Tetragonal KGaF4 from first principles

This crystal was modelled from CsGaF4 (I-4m2; itself a randomly generated crystal) by replacing Cs by K.

We optimised the atoms and lattice with plane-wave PBE in our DFT code, keeping the symmetry. We then ran the hybrid HSE06@PBE (GPAW) on the result. For comparison we relaxed it with the machine-learned potential PET-MAD-S 1.6 and revPBE (GPAW).

Computing times, on virtual CPUs of a shared Intel Xeon (Granite Rapids) server
Method | k-points | One run
PBE (our DFT code) | 7×7×7 | not given
revPBE (GPAW) | 7×7×7 | 2 min on 2 CPUs
HSE06@PBE (GPAW) | 4×4×4 | 2.4 min on 2 CPUs
PET-MAD-S 1.6 | n/a | under 1 s on 1 CPU
One run is the wall time to compute the 6-atom cell from scratch, at fixed geometry with those k-points, plus any analysis of its bands, orbitals and charges, which differs between methods.

The crystal is tetragonal (I-4m2). Its primitive cell in POSCAR format:
KGaF4
1.0
-3.7525 3.7525 1.8468
3.7525 -3.7525 1.8468
3.7525 3.7525 -1.8468
F Ga K
4 1 1
Direct
0.4708 0.2608 0.21
0.0508 0.2608 0.79
0.7392 0.9492 0.21
0.7392 0.5292 0.79
0.5 0.5 0
0.25 0.75 0.5

K has 8 F at 2.83 to 2.88 Å; Ga has 4 F at 1.81 Å.

Property | Method and value
Band gap (eV) | PBE gives 5.25, HSE06@PBE gives 7.51, revPBE gives 5.03
Formation energy (eV/atom) | PBE gives −2.665, PET-MAD-S 1.6 gives −2.926, revPBE gives −2.550
Volume per atom (Å³) | PBE gives 17.34, PET-MAD-S 1.6 gives 15.70, revPBE gives 18.71
Mean static permittivity | PBE gives 7.0
Bulk modulus (GPa) | PBE gives 18, PET-MAD-S 1.6 gives 28
Harmonic-mean electron mass (m_e) | PBE gives 0.672, revPBE gives 0.749
Harmonic-mean hole mass (m_e) | PBE gives 4.30, revPBE gives 4.48
Long-wavelength refractive index | PBE gives 1.40
Shear modulus (GPa) | PBE gives 7, PET-MAD-S 1.6 gives 15

In PBE the gap is direct; the valence edge is mainly F p; the conduction edge is mainly K s and Ga s.

At 0 K, PBE finds a vibration that is very soft or unstable.